Relaxed structures from a DFT study of Al on Mo's site at the top of the slip by 1/2[11-1] on (112) in Mo (Im-3m)

They can include metastable forms and reference structures, such as a clean host or a free molecule. Learned potentials proposed many of the starting structures, and made any amorphous part.

A guest at one site (AlMo101), relaxed in r2SCAN with the slip held:
102
Lattice="0 -8.9119 0 8.1861 4.4559 0 0.6458 -2.228 22.0509" pbc="T T T"
Mo 0.91 -6.685 0.548
Mo 3.638 -6.684 0.547
Mo 0.909 -2.228 0.547
Mo 3.637 -2.228 0.548
Mo 6.367 -2.228 0.546
Mo 6.369 2.23 0.546
Mo 1.818 -4.456 1.835
Mo 4.551 -4.457 1.837
Mo 7.274 -4.456 1.834
Mo 1.82 0 1.839
Mo 4.549 0 1.832
Mo 7.276 0.001 1.836
Mo 2.73 -6.685 3.124
Mo 2.731 -2.228 3.124
Mo 5.456 -2.228 3.127
Mo 8.185 -2.229 3.123
Mo 5.457 2.228 3.128
Mo 8.185 2.23 3.124
Mo 0.908 -8.912 4.407
Mo 0.909 -4.456 4.415
Mo 3.635 -4.456 4.409
Mo 6.373 -4.456 4.423
Mo 3.638 0 4.409
Mo 6.367 0 4.413
Mo 1.817 -6.677 5.699
Mo 4.549 -6.68 5.702
Mo 1.817 -2.234 5.699
Mo 4.551 -2.232 5.704
Mo 7.276 -2.235 5.698
Mo 7.277 2.235 5.698
Mo 2.728 -4.456 6.972
Mo 5.428 -4.456 6.976
Mo 8.201 -4.456 6.997
Mo 2.743 0 6.955
Mo 5.465 0 6.971
Mo 8.179 0 6.965
Mo 0.919 -6.67 8.27
Mo 3.622 -6.714 8.29
Mo 0.92 -2.242 8.27
Mo 3.622 -2.198 8.288
Mo 6.374 -2.239 8.258
Mo 6.374 2.239 8.257
Al 1.824 -8.913 9.468
Mo 1.82 -4.456 9.531
Mo 4.533 -4.454 9.54
Mo 7.22 -4.461 9.533
Mo 4.638 0.004 9.527
Mo 7.253 -0.001 9.542
Mo 1.543 -6.713 10.997
Mo 1.531 -2.203 10.995
Mo 7.016 -2.226 11.037
Mo 7.015 2.225 11.041
Mo 4.301 -6.647 11.054
Mo 4.298 -2.26 11.054
Mo 2.457 -8.911 12.249
Mo 2.47 -4.456 12.319
Mo 5.197 -4.454 12.325
Mo 7.905 -4.457 12.341
Mo 5.18 0 12.299
Mo 7.953 -0.001 12.307
Mo 0.649 -6.684 13.593
Mo 3.373 -6.684 13.599
Mo 6.103 -6.693 13.609
Mo 0.649 -2.228 13.595
Mo 3.371 -2.228 13.598
Mo 6.103 -2.219 13.608
Mo 1.557 -8.911 14.867
Mo 1.558 -4.457 14.869
Mo 4.287 -4.456 14.874
Mo 7.013 -4.455 14.876
Mo 4.275 -0.001 14.856
Mo 7.014 0 14.865
Mo 2.464 -6.684 16.157
Mo 5.193 -6.687 16.16
Mo 2.464 -2.228 16.158
Mo 5.192 -2.225 16.159
Mo 7.924 -2.228 16.161
Mo 7.924 2.228 16.161
Mo 0.647 -8.912 17.447
Mo 3.374 -8.912 17.448
Mo 0.645 -4.455 17.447
Mo 3.375 -4.456 17.448
Mo 6.102 -0.001 17.445
Mo 6.104 -4.456 17.452
Mo 1.554 -6.684 18.737
Mo 4.284 -6.685 18.736
Mo 7.013 -6.684 18.739
Mo 1.555 -2.227 18.736
Mo 4.285 -2.227 18.737
Mo 7.013 -2.228 18.738
Mo 2.465 -8.911 20.024
Mo 2.465 -4.456 20.025
Mo 5.193 -4.457 20.024
Mo 7.923 -4.456 20.026
Mo 5.195 0 20.024
Mo 7.92 -0.001 20.025
Mo 0.646 -6.684 21.31
Mo 3.375 -6.684 21.311
Mo 6.101 -6.684 21.31
Mo 0.648 -2.228 21.312
Mo 3.374 -2.228 21.31
Mo 6.103 -2.229 21.312

A guest at one site (AlMo101), relaxed in r2SCAN with the slip held:
102
Lattice="0 -8.9119 0 8.1861 4.4559 0 0.6458 -2.228 22.0509" pbc="T T T"
Mo 3.641 -6.684 0.543
Mo 0.907 -2.228 0.546
Mo 3.641 -2.228 0.549
Mo 6.364 -2.228 0.545
Mo 6.367 2.229 0.548
Mo 0.91 -6.685 0.55
Mo 1.822 -4.458 1.835
Mo 4.544 -4.457 1.834
Mo 7.277 -4.455 1.834
Mo 1.822 0.001 1.836
Mo 4.545 0.001 1.834
Mo 7.278 -0.001 1.833
Mo 2.724 -6.684 3.126
Mo 2.727 -2.228 3.12
Mo 5.468 -2.227 3.133
Mo 8.181 -2.228 3.115
Mo 5.457 2.228 3.126
Mo 8.187 2.228 3.126
Mo 0.909 -8.92 4.407
Mo 3.643 -4.45 4.405
Mo 0.909 -4.448 4.407
Mo 6.363 -4.448 4.406
Mo 3.643 -0.007 4.407
Mo 6.362 -0.006 4.405
Mo 1.826 -6.684 5.666
Mo 4.553 -6.684 5.697
Mo 1.825 -2.228 5.696
Mo 4.524 -2.227 5.697
Mo 7.297 -2.229 5.732
Mo 7.262 2.228 5.695
Mo 2.724 -4.486 6.98
Mo 5.462 -4.456 6.963
Mo 8.187 -4.475 6.957
Mo 2.724 0.03 6.978
Mo 5.463 0.001 6.963
Mo 8.186 0.018 6.955
Mo 6.311 -2.228 8.245
Al 0.911 -6.684 8.264
Mo 3.67 -6.682 8.269
Mo 0.911 -2.229 8.259
Mo 3.651 -2.228 8.251
Mo 6.376 2.227 8.259
Mo 1.837 -8.957 9.547
Mo 4.533 -4.462 9.546
Mo 1.821 -4.406 9.542
Mo 7.283 -4.406 9.508
Mo 7.279 -0.055 9.511
Mo 4.534 0.006 9.544
Mo 1.582 -6.679 10.972
Mo 4.257 -2.227 11.028
Mo 6.992 -2.233 11.047
Mo 7.026 2.229 11.009
Mo 4.298 -6.687 11.057
Mo 1.55 -2.228 11.069
Mo 2.459 -8.903 12.314
Mo 2.462 -4.465 12.313
Mo 5.194 -4.464 12.324
Mo 7.925 -4.449 12.313
Mo 5.199 0.007 12.325
Mo 7.923 -0.006 12.313
Mo 0.65 -6.684 13.596
Mo 3.369 -6.685 13.593
Mo 6.114 -6.683 13.6
Mo 0.644 -2.229 13.609
Mo 3.373 -2.228 13.606
Mo 6.097 -2.227 13.6
Mo 1.554 -8.909 14.875
Mo 1.553 -4.457 14.874
Mo 4.285 -4.458 14.876
Mo 7.014 -4.455 14.876
Mo 4.285 0.003 14.874
Mo 7.013 -0.004 14.878
Mo 2.465 -6.683 16.16
Mo 5.194 -6.684 16.16
Mo 2.465 -2.227 16.16
Mo 5.193 -2.23 16.161
Mo 7.923 -2.228 16.157
Mo 7.922 2.228 16.162
Mo 0.645 -8.911 17.451
Mo 3.375 -8.913 17.452
Mo 0.646 -4.456 17.452
Mo 3.374 -4.456 17.45
Mo 6.103 -4.455 17.451
Mo 6.103 0 17.45
Mo 1.556 -6.684 18.737
Mo 4.285 -6.684 18.738
Mo 7.011 -6.684 18.739
Mo 1.555 -2.228 18.736
Mo 4.285 -2.228 18.738
Mo 7.013 -2.227 18.74
Mo 2.465 -8.912 20.024
Mo 2.465 -4.456 20.025
Mo 5.192 -4.456 20.025
Mo 7.925 -4.456 20.026
Mo 5.192 0 20.027
Mo 7.923 0 20.025
Mo 0.645 -6.685 21.313
Mo 3.373 -6.684 21.309
Mo 6.106 -6.683 21.309
Mo 0.645 -2.227 21.312
Mo 3.372 -2.228 21.309
Mo 6.104 -2.228 21.309

A guest at one site (AlMo101), relaxed in r2SCAN with the slip held:
102
Lattice="0 -8.9119 0 8.1861 4.4559 0 0.6458 -2.228 22.0509" pbc="T T T"
Mo 0.911 -6.685 0.547
Mo 3.641 -6.685 0.549
Mo 0.91 -2.226 0.547
Mo 3.64 -2.227 0.549
Mo 6.364 -2.227 0.547
Mo 6.365 2.227 0.547
Mo 1.818 -4.455 1.838
Mo 4.549 -4.457 1.834
Mo 7.285 -4.456 1.845
Mo 1.815 0.001 1.826
Mo 4.544 -0.001 1.84
Mo 7.276 0 1.841
Mo 2.729 -6.677 3.118
Mo 2.729 -2.235 3.118
Mo 5.463 -2.234 3.12
Mo 8.18 -2.234 3.115
Mo 5.462 2.234 3.119
Mo 8.181 2.235 3.115
Mo 0.923 -8.913 4.441
Mo 0.904 -4.455 4.409
Mo 3.644 -4.456 4.406
Mo 6.341 -4.456 4.413
Mo 3.644 0 4.369
Mo 6.373 0 4.408
Mo 1.817 -6.65 5.672
Mo 4.542 -6.714 5.715
Mo 1.819 -2.259 5.673
Mo 4.54 -2.199 5.713
Mo 7.285 -2.225 5.692
Mo 7.284 2.224 5.691
Mo 2.734 -4.455 6.972
Mo 5.459 -4.456 6.968
Mo 8.147 -4.456 6.95
Al 2.726 -0.001 6.955
Mo 5.493 0 6.973
Mo 8.186 0 6.973
Mo 0.923 -6.713 8.228
Mo 0.915 -2.198 8.228
Mo 3.632 -6.661 8.266
Mo 3.636 -2.252 8.271
Mo 6.361 -2.223 8.263
Mo 6.363 2.224 8.266
Mo 1.792 -8.915 9.545
Mo 1.82 -4.455 9.54
Mo 4.603 -4.459 9.532
Mo 7.281 -4.45 9.537
Mo 4.458 -0.001 9.48
Mo 7.332 0 9.537
Mo 1.552 -6.681 11.034
Mo 4.296 -6.705 11.035
Mo 1.564 -2.234 11.035
Mo 4.289 -2.21 11.036
Mo 7.005 -2.24 11.042
Mo 6.998 2.246 11.041
Mo 2.456 -8.912 12.319
Mo 2.471 -4.457 12.318
Mo 5.185 -4.455 12.319
Mo 7.928 -4.456 12.318
Mo 5.199 0.002 12.303
Mo 7.923 -0.001 12.313
Mo 0.645 -6.683 13.604
Mo 3.375 -6.686 13.6
Mo 6.104 -6.685 13.607
Mo 0.644 -2.229 13.603
Mo 3.376 -2.224 13.601
Mo 6.102 -2.227 13.606
Mo 1.556 -8.912 14.876
Mo 1.558 -4.455 14.875
Mo 4.286 -4.456 14.878
Mo 7.01 -4.457 14.875
Mo 4.283 0 14.878
Mo 7.012 0 14.873
Mo 2.464 -6.683 16.163
Mo 5.193 -6.684 16.162
Mo 2.463 -2.229 16.162
Mo 5.193 -2.227 16.164
Mo 7.924 -2.228 16.163
Mo 7.924 2.228 16.164
Mo 0.645 -8.911 17.453
Mo 3.374 -8.91 17.452
Mo 0.645 -4.457 17.451
Mo 3.374 -4.457 17.451
Mo 6.104 -4.457 17.451
Mo 6.104 -0.001 17.451
Mo 1.555 -6.684 18.739
Mo 4.285 -6.684 18.739
Mo 7.012 -6.684 18.739
Mo 1.557 -2.227 18.74
Mo 4.285 -2.229 18.736
Mo 7.011 -2.228 18.741
Mo 2.465 -8.913 20.027
Mo 2.464 -4.455 20.025
Mo 5.192 -4.456 20.024
Mo 7.924 -4.457 20.025
Mo 5.192 0.001 20.025
Mo 7.924 0.001 20.024
Mo 0.645 -6.683 21.311
Mo 3.374 -6.683 21.312
Mo 6.105 -6.684 21.314
Mo 0.643 -2.228 21.311
Mo 3.375 -2.229 21.317
Mo 6.106 -2.228 21.308

A guest at one site (AlMo101), relaxed in r2SCAN with the slip held:
102
Lattice="0 -8.9119 0 8.1861 4.4559 0 0.6458 -2.228 22.0509" pbc="T T T"
Al 0.911 -6.683 0.543
Mo 3.671 -6.684 0.547
Mo 0.909 -2.228 0.544
Mo 3.643 -2.229 0.542
Mo 6.335 -2.228 0.542
Mo 6.362 2.229 0.549
Mo 4.538 -4.454 1.837
Mo 1.82 -4.427 1.843
Mo 7.285 -4.425 1.813
Mo 1.82 -0.031 1.844
Mo 4.537 -0.001 1.835
Mo 7.286 -0.031 1.814
Mo 2.707 -6.683 3.085
Mo 2.736 -2.227 3.116
Mo 5.451 -2.228 3.119
Mo 8.185 -2.229 3.144
Mo 5.484 2.228 3.112
Mo 8.182 2.228 3.119
Mo 0.909 -8.919 4.408
Mo 3.642 -4.463 4.407
Mo 6.362 -4.461 4.406
Mo 0.91 -4.448 4.408
Mo 3.643 0.007 4.408
Mo 6.362 0.005 4.404
Mo 1.823 -6.684 5.697
Mo 4.539 -6.684 5.68
Mo 1.822 -2.228 5.687
Mo 4.548 -2.228 5.686
Mo 7.277 -2.227 5.687
Mo 7.277 2.227 5.692
Mo 2.728 -4.458 6.963
Mo 5.46 -4.454 6.962
Mo 8.184 -4.455 6.961
Mo 2.728 0.001 6.964
Mo 5.46 -0.001 6.963
Mo 8.185 -0.001 6.96
Mo 0.907 -6.684 8.246
Mo 6.364 2.227 8.246
Mo 3.645 -6.683 8.251
Mo 0.909 -2.228 8.252
Mo 3.638 -2.228 8.254
Mo 6.366 -2.228 8.257
Mo 1.82 -8.907 9.529
Mo 1.818 -4.457 9.533
Mo 4.546 -4.458 9.532
Mo 7.276 -4.457 9.537
Mo 4.549 -0.001 9.539
Mo 7.277 0 9.536
Mo 1.554 -6.682 11.038
Mo 4.277 -6.681 11.04
Mo 1.56 -2.227 11.036
Mo 4.288 -2.231 11.038
Mo 7.009 -2.227 11.041
Mo 7.016 2.225 11.037
Mo 2.465 -8.914 12.312
Mo 2.464 -4.454 12.32
Mo 5.193 -4.456 12.317
Mo 7.925 -4.457 12.318
Mo 5.191 0 12.321
Mo 7.925 0.001 12.318
Mo 0.645 -6.685 13.608
Mo 3.374 -6.684 13.604
Mo 6.104 -6.683 13.604
Mo 0.645 -2.227 13.607
Mo 3.374 -2.228 13.605
Mo 6.105 -2.228 13.605
Mo 1.557 -8.912 14.881
Mo 1.554 -4.455 14.878
Mo 4.288 -4.456 14.88
Mo 7.01 -4.456 14.879
Mo 4.285 0 14.873
Mo 7.011 0 14.878
Mo 2.467 -6.685 16.167
Mo 5.19 -6.684 16.166
Mo 2.467 -2.228 16.167
Mo 5.19 -2.228 16.167
Mo 7.924 -2.23 16.166
Mo 7.923 2.231 16.164
Mo 0.642 -8.912 17.447
Mo 3.371 -8.913 17.458
Mo 0.644 -4.455 17.459
Mo 3.374 -4.456 17.453
Mo 6.111 -4.456 17.465
Mo 6.104 0 17.459
Mo 1.556 -6.677 18.738
Mo 4.289 -6.679 18.74
Mo 7.008 -6.676 18.738
Mo 1.554 -2.235 18.739
Mo 4.289 -2.233 18.74
Mo 7.008 -2.236 18.737
Mo 2.467 -8.912 19.994
Mo 2.47 -4.455 20.025
Mo 5.169 -4.456 20.033
Mo 5.199 0 20.024
Mo 7.914 -0.001 20.029
Mo 7.941 -4.456 20.059
Mo 0.645 -6.653 21.296
Mo 3.367 -6.714 21.328
Mo 6.112 -6.687 21.306
Mo 0.645 -2.258 21.298
Mo 3.365 -2.197 21.328
Mo 6.112 -2.227 21.308

A guest at one site (AlMo101), relaxed in r2SCAN with the slip held:
102
Lattice="0 -8.9119 0 8.1861 4.4559 0 0.6458 -2.228 22.0509" pbc="T T T"
Mo 3.629 -6.685 0.549
Mo 3.629 -2.226 0.55
Mo 6.374 -2.196 0.527
Mo 6.376 2.197 0.527
Mo 0.911 -6.716 0.558
Mo 0.911 -2.198 0.556
Mo 1.799 -4.456 1.797
Mo 4.574 -4.456 1.823
Mo 7.272 -4.456 1.832
Mo 1.826 0.001 1.827
Mo 4.541 0.001 1.833
Mo 7.275 -0.001 1.859
Mo 2.733 -6.676 3.121
Mo 2.734 -2.236 3.121
Mo 5.453 -2.234 3.119
Mo 8.185 -2.235 3.12
Mo 5.453 2.233 3.118
Mo 8.186 2.236 3.119
Mo 0.912 -8.913 4.4
Mo 0.913 -4.456 4.412
Mo 3.63 -4.455 4.393
Mo 6.367 -4.456 4.405
Mo 3.638 -0.001 4.4
Mo 6.37 0.002 4.4
Mo 1.819 -6.682 5.691
Mo 4.55 -6.685 5.691
Mo 1.819 -2.23 5.692
Mo 4.551 -2.227 5.691
Mo 7.274 -2.228 5.691
Mo 7.275 2.227 5.69
Mo 2.732 -4.457 6.962
Mo 5.455 -4.456 6.96
Mo 8.187 -4.456 6.963
Mo 2.731 0 6.964
Mo 5.456 0 6.968
Mo 8.183 0 6.96
Mo 0.908 -6.683 8.251
Mo 3.638 -6.683 8.256
Mo 0.912 -2.23 8.251
Mo 3.637 -2.231 8.256
Mo 6.367 -2.229 8.257
Mo 6.367 2.23 8.255
Mo 1.82 -8.912 9.53
Mo 1.814 -4.456 9.532
Mo 4.547 -4.457 9.535
Mo 7.276 -4.459 9.532
Mo 4.551 0.001 9.531
Mo 7.278 0.003 9.537
Mo 1.554 -6.687 11.033
Mo 4.281 -6.685 11.039
Mo 1.556 -2.225 11.038
Mo 4.285 -2.227 11.036
Mo 7.018 -2.228 11.038
Mo 7.011 2.228 11.04
Mo 2.464 -8.914 12.315
Mo 2.465 -4.455 12.313
Mo 5.195 -4.453 12.314
Mo 7.92 -4.454 12.319
Mo 5.194 -0.001 12.314
Mo 7.923 -0.001 12.32
Mo 0.649 -6.684 13.61
Mo 3.376 -6.684 13.603
Mo 6.101 -6.684 13.607
Mo 0.644 -2.228 13.607
Mo 3.377 -2.228 13.611
Mo 6.1 -2.227 13.608
Mo 1.557 -8.911 14.88
Mo 1.557 -4.456 14.88
Mo 4.281 -4.457 14.879
Mo 7.013 -4.454 14.878
Mo 4.282 0.001 14.879
Mo 7.013 -0.002 14.879
Mo 2.462 -6.685 16.17
Mo 5.194 -6.683 16.171
Mo 2.465 -2.228 16.165
Mo 5.202 -2.229 16.177
Mo 7.919 -2.228 16.158
Mo 7.92 2.229 16.171
Mo 0.647 -4.449 17.45
Mo 6.098 -4.448 17.45
Mo 6.098 -0.008 17.45
Mo 0.646 -8.92 17.451
Mo 3.379 -8.917 17.452
Mo 3.379 -4.45 17.451
Mo 1.557 -6.683 18.712
Mo 4.29 -6.684 18.737
Mo 7.006 -6.685 18.743
Mo 1.56 -2.227 18.738
Mo 4.258 -2.228 18.747
Mo 7.032 -2.228 18.773
Mo 2.456 -8.881 20.043
Mo 2.458 -4.488 20.044
Mo 5.203 -4.458 20.02
Mo 7.921 -4.486 20.014
Mo 5.203 0.001 20.022
Mo 7.921 0.032 20.012
Al 0.646 -6.684 21.311
Mo 3.408 -6.684 21.313
Mo 6.097 -6.683 21.315
Mo 0.646 -2.228 21.311
Mo 3.381 -2.229 21.306
Mo 6.07 -2.228 21.308
